Relaxed structures from a DFT study of these cases:
- pseudomorphic Ni on Mo(110)
- Ni (Fm-3m)

They can include metastable forms and reference structures, such as a clean host or a free molecule. Learned potentials proposed many of the starting structures, and made any amorphous part.

Whole layers (Mo8Ni), relaxed in r2SCAN+rVV10 with the first 2 atoms held:
9
Lattice="2.7222 0 0 1.8148 2.5665 0 0 0 37.6" pbc="T T F"
Mo 0 0 2
Mo 0.907 1.283 4.223
Mo 1.814 2.566 6.449
Mo 0.906 1.282 8.674
Mo 1.813 2.564 10.902
Mo 0.906 1.28 13.123
Mo 1.815 2.561 15.345
Mo 0.911 1.276 17.566
Ni 2.622 0.065 19.399

Whole layers (Mo8Ni), relaxed in PBEsol with the first 2 atoms held:
9
Lattice="2.7103 0 0 1.8069 2.5553 0 0 0 37.4361" pbc="T T F"
Mo 0 0 1.991
Mo 0.903 1.278 4.204
Mo 1.807 2.555 6.419
Mo 0.903 1.277 8.632
Mo 1.806 2.554 10.85
Mo 3.612 1.277 13.061
Mo 2.705 0.002 15.272
Mo 3.6 1.286 17.483
Ni 2.029 2.397 19.319

Whole layers (Mo8Ni), relaxed in rev-vdW-DF2 with the first 2 atoms held:
9
Lattice="2.7268 0 0 1.8179 2.5708 0 0 0 37.6635" pbc="T T F"
Mo 0 0 2.003
Mo 0.909 1.285 4.23
Mo 1.818 2.571 6.459
Mo 0.91 1.285 8.685
Mo 1.819 2.57 10.918
Mo 0.91 1.285 13.143
Mo 2.725 0.002 15.367
Mo 3.624 1.295 17.59
Ni 2.066 2.397 19.45

Whole layers (Mo8Ni), relaxed in RPBE with the first 2 atoms held:
9
Lattice="2.7495 0 0 1.833 2.5923 0 0 0 37.9779" pbc="T T F"
Mo 0 0 2.02
Mo 0.917 1.296 4.265
Mo 2.747 0.002 6.513
Mo 3.662 1.3 8.758
Mo 2.743 0.006 11.008
Mo 3.657 1.305 13.251
Mo 2.735 0.012 15.495
Mo 3.642 1.315 17.735
Ni 2.05 2.442 19.621

Whole layers (Mo8Ni), relaxed in r2SCAN+rVV10 with the first 2 atoms held:
9
Lattice="2.7222 0 0 1.8148 2.5665 0 0 0 37.6" pbc="T T F"
Mo 0 0 2
Mo 0.907 1.283 4.223
Mo 4.535 2.566 6.449
Mo 3.627 1.283 8.673
Mo 2.718 0 10.9
Mo 3.625 1.285 13.121
Mo 2.715 0.003 15.343
Mo 3.619 1.291 17.564
Ni 1.911 2.498 19.397

Whole layers (Mo8Ni2, net moment 1.4 μB), relaxed in r2SCAN+rVV10 with the first 2 atoms held:
10
Lattice="2.7222 0 0 1.8148 2.5665 0 0 0 37.6" pbc="T T F"
Mo 0 0 2
Mo 0.907 1.283 4.223
Mo 0 0 6.449
Mo 3.629 1.284 8.673
Mo 2.722 0.001 10.899
Mo 0.908 1.283 13.121
Mo 1.817 2.564 15.347
Mo 0.91 1.281 17.561
Ni 2.622 0.071 19.477
Ni 1.034 1.193 21.187

Whole layers (Mo8Ni2, net moment 1.4 μB), relaxed in r2SCAN+rVV10 with the first 2 atoms held:
10
Lattice="2.7222 0 0 1.8148 2.5665 0 0 0 37.6" pbc="T T F"
Mo 0 0 2
Mo 0.907 1.283 4.223
Mo 0 0 6.449
Mo 0.908 1.283 8.673
Mo 0 0 10.899
Mo 3.629 1.284 13.121
Mo 2.718 0.003 15.347
Mo 3.625 1.286 17.562
Ni 1.938 2.479 19.476
Ni 3.492 1.38 21.202

Whole layers (Mo8Ni2, net moment 0.8 μB), relaxed in PBEsol with the first 2 atoms held:
10
Lattice="2.7103 0 0 1.8069 2.5553 0 0 0 37.4361" pbc="T T F"
Mo 0 0 1.991
Mo 0.903 1.278 4.204
Mo 0 0 6.419
Mo 0.904 1.277 8.633
Mo 0 0 10.85
Mo 3.612 1.278 13.062
Mo 2.704 0.005 15.279
Mo 3.604 1.285 17.48
Ni 1.998 2.42 19.383
Ni 3.488 1.367 21.085

Whole layers (Mo8Ni2, net moment 0.8 μB), relaxed in rev-vdW-DF2 with the first 2 atoms held:
10
Lattice="2.7268 0 0 1.8179 2.5708 0 0 0 37.6635" pbc="T T F"
Mo 0 0 2.003
Mo 0.909 1.285 4.23
Mo 0 0 6.458
Mo 0.91 1.285 8.685
Mo 1.819 2.57 10.915
Mo 0.909 1.286 13.14
Mo 2.722 0.005 15.369
Mo 3.628 1.293 17.583
Ni 2.025 2.426 19.505
Ni 3.506 1.379 21.238

Whole layers (Mo8Ni2, net moment 0.9 μB), relaxed in RPBE with the first 2 atoms held:
10
Lattice="2.7495 0 0 1.833 2.5923 0 0 0 37.9779" pbc="T T F"
Mo 0 0 2.02
Mo 0.917 1.296 4.265
Mo 0 0 6.513
Mo 0.917 1.296 8.758
Mo 1.833 2.591 11.007
Mo 3.665 1.296 13.25
Mo 2.744 0.005 15.499
Mo 3.658 1.304 17.729
Ni 2.033 2.452 19.687
Ni 3.524 1.398 21.47

Whole layers (Mo8Ni3, net moment 2 μB), relaxed in r2SCAN+rVV10 with the first 2 atoms held:
11
Lattice="2.7222 0 0 1.8148 2.5665 0 0 0 37.6" pbc="T T F"
Mo 0 0 2
Mo 0.907 1.283 4.223
Mo 1.814 2.566 6.449
Mo 0.907 1.282 8.674
Mo 1.814 2.565 10.901
Mo 3.628 1.282 13.123
Mo 2.719 0 15.351
Mo 3.625 1.284 17.553
Ni 1.933 2.48 19.463
Ni 3.347 1.479 21.275
Ni 2.099 0.437 22.933

Whole layers (Mo8Ni3, net moment 1.9 μB), relaxed in r2SCAN+rVV10 with the first 2 atoms held:
11
Lattice="2.7222 0 0 1.8148 2.5665 0 0 0 37.6" pbc="T T F"
Mo 0 0 2
Mo 0.907 1.283 4.223
Mo 0 0 6.449
Mo 0.908 1.284 8.673
Mo 2.722 0.001 10.902
Mo 3.629 1.285 13.124
Mo 2.719 0.004 15.35
Mo 3.624 1.289 17.554
Ni 1.987 2.446 19.455
Ni 3.429 1.426 21.239
Ni 1.976 2.454 22.881

Whole layers (Mo8Ni3, net moment 1.5 μB), relaxed in PBEsol with the first 2 atoms held:
11
Lattice="2.7103 0 0 1.8069 2.5553 0 0 0 37.4361" pbc="T T F"
Mo 0 0 1.991
Mo 0.903 1.278 4.204
Mo 0 0 6.418
Mo 0.904 1.277 8.632
Mo 1.807 2.555 10.85
Mo 3.613 1.278 13.063
Mo 2.704 0.004 15.277
Mo 3.603 1.285 17.474
Ni 2.047 2.385 19.374
Ni 3.446 1.395 21.143
Ni 2 2.418 22.787

Whole layers (Mo8Ni3, net moment 1.4 μB), relaxed in rev-vdW-DF2 with the first 2 atoms held:
11
Lattice="2.7268 0 0 1.8179 2.5708 0 0 0 37.6635" pbc="T T F"
Mo 0 0 2.003
Mo 0.909 1.285 4.23
Mo 0 0 6.457
Mo 0.909 1.285 8.684
Mo 0.001 0.001 10.916
Mo 3.635 1.286 13.142
Mo 2.721 0.005 15.369
Mo 3.624 1.293 17.578
Ni 2.068 2.395 19.497
Ni 3.471 1.402 21.292
Ni 2.024 2.424 22.964

Whole layers (Mo8Ni3, net moment 1.6 μB), relaxed in RPBE with the first 2 atoms held:
11
Lattice="2.7495 0 0 1.833 2.5923 0 0 0 37.9779" pbc="T T F"
Mo 0 0 2.02
Mo 0.917 1.296 4.265
Mo 1.832 2.591 6.513
Mo 0.916 1.294 8.758
Mo 1.833 2.591 11.008
Mo 3.664 1.294 13.253
Mo 2.743 0.002 15.499
Mo 3.654 1.302 17.725
Ni 2.07 2.422 19.676
Ni 3.49 1.418 21.537
Ni 2.032 2.449 23.254

Whole layers (Mo8Ni), relaxed in r2SCAN+rVV10 with the first 2 atoms held:
9
Lattice="2.7222 0 0 1.8148 2.5665 0 0 0 37.6" pbc="T T F"
Mo 0 0 2
Mo 0.907 1.283 4.223
Mo 0 0 6.448
Mo 0.908 1.283 8.674
Mo 1.817 2.566 10.902
Mo 0.912 1.281 13.129
Mo 2.723 0.001 15.326
Ni 3.458 1.406 17.293
Mo 2.05 2.404 19.223

Whole layers (Mo8Ni), relaxed in PBEsol with the first 2 atoms held:
9
Lattice="2.7103 0 0 1.8069 2.5553 0 0 0 37.4361" pbc="T T F"
Mo 0 0 1.991
Mo 0.903 1.278 4.204
Mo 0.002 0.001 6.417
Mo 0.907 1.278 8.633
Mo 1.813 2.555 10.851
Mo 0.915 1.275 13.066
Mo 1.818 2.554 15.255
Ni 3.418 1.423 17.225
Mo 2.031 2.406 19.16

Whole layers (Mo8Ni), relaxed in rev-vdW-DF2 with the first 2 atoms held:
9
Lattice="2.7268 0 0 1.8179 2.5708 0 0 0 37.6635" pbc="T T F"
Mo 0 0 2.003
Mo 0.909 1.285 4.23
Mo 0.001 0 6.457
Mo 0.912 1.286 8.685
Mo 0.006 0 10.917
Mo 0.92 1.283 13.145
Mo 1.827 2.57 15.347
Ni 3.431 1.436 17.335
Mo 2.04 2.422 19.29

Whole layers (Mo8Ni), relaxed in RPBE with the first 2 atoms held:
9
Lattice="2.7495 0 0 1.833 2.5923 0 0 0 37.9779" pbc="T T F"
Mo 0 0 2.02
Mo 0.917 1.296 4.265
Mo 0 0 6.511
Mo 0.918 1.296 8.758
Mo 1.836 2.591 11.008
Mo 0.924 1.293 13.256
Mo 1.838 2.591 15.474
Ni 3.458 1.445 17.5
Mo 2.049 2.444 19.483
